Relaxed structures: In0.4375Ga0.5625As0.5625P0.4375/GaAs0.5625P0.4375 on GaAs(001)

Each layer is strained to the substrate's lattice, and an alloy is one quasirandom cell.

A superlattice of the two layers (As29Ga39In9P19), relaxed in r2SCAN:
96
Lattice="7.9917 0 0 0 7.9917 0 0 0 33.9267" pbc="T T T"
Ga 4.031 4.065 0.692
In 7.951 3.998 0.755
Ga 4.003 7.926 0.781
Ga 7.973 7.963 0.836
P 2.016 7.896 2.105
As 2.113 4.095 2.161
P 5.96 7.974 2.177
As 5.868 4.002 2.279
In 2.072 1.947 3.598
Ga 5.917 1.917 3.583
Ga 2.007 6.053 3.587
Ga 5.981 6.064 3.611
P 0.005 6.027 4.854
As 7.884 1.983 4.977
As 3.989 6.031 5.078
As 4.102 1.971 5.219
Ga 4.037 4.044 6.548
In 7.948 4.088 6.468
In 0.006 7.916 6.529
Ga 3.986 7.95 6.594
As 2.069 4.005 7.972
P 2.087 7.968 7.954
As 5.921 4.124 8.104
As 5.903 7.876 8.071
In 2.019 1.931 9.535
In 5.982 1.98 9.578
In 2.049 6.045 9.579
Ga 5.943 6.03 9.631
P 7.895 6.103 10.949
P 0.015 1.864 11.063
P 4.093 6.016 11.108
As 3.988 1.989 11.235
In 7.97 4.017 12.377
Ga 4.03 4.092 12.497
Ga 7.953 7.94 12.451
Ga 4.029 7.906 12.556
P 1.966 7.855 13.775
As 2.061 4.127 13.896
P 6.021 7.967 13.899
As 5.944 4.008 13.987
In 2.001 1.917 15.244
Ga 5.992 1.926 15.285
Ga 1.946 6.078 15.331
Ga 6.042 6.057 15.333
As 3.998 6.047 16.704
P 7.987 6.03 16.71
As 4.081 1.954 16.778
As 7.908 1.974 16.779
Ga 4.009 4.019 18.083
Ga 7.981 4.066 18.072
Ga 7.937 7.93 18.151
Ga 4.053 7.974 18.197
As 2 4.014 19.492
As 5.995 4.03 19.501
As 1.993 7.976 19.529
P 6.002 7.958 19.542
Ga 6.003 1.96 20.842
Ga 1.991 2.004 20.905
Ga 5.959 6.03 20.921
Ga 2.043 5.99 20.955
As 4.02 1.996 22.279
As 7.969 1.997 22.298
P 4.018 5.998 22.29
As 7.979 5.996 22.31
Ga 7.944 0 23.716
Ga 4.05 4.047 23.653
Ga 7.938 3.996 23.71
Ga 4.044 7.943 23.659
As 2.013 4.009 25.044
P 5.978 4.009 25.045
As 2.015 7.979 25.049
P 5.977 7.979 25.05
Ga 2.051 1.997 26.43
Ga 5.944 2.003 26.35
Ga 5.991 5.989 26.391
Ga 1.999 5.996 26.476
P 4.02 2.003 27.745
P 4.019 5.987 27.746
As 7.972 1.997 27.755
P 7.967 5.995 27.757
Ga 4.047 7.99 29.047
Ga 4.008 3.995 29.071
Ga 7.979 4.046 29.117
Ga 7.937 7.942 29.127
As 2.031 7.976 30.441
P 5.957 7.98 30.449
As 2.013 4.008 30.507
As 5.978 4 30.519
Ga 5.971 1.916 31.838
Ga 2.017 1.963 31.869
Ga 2.067 6.026 31.911
Ga 5.926 6.067 31.851
As 7.981 1.869 33.228
As 7.967 6.105 33.198
As 4.003 1.972 33.306
P 4.024 6.024 33.272
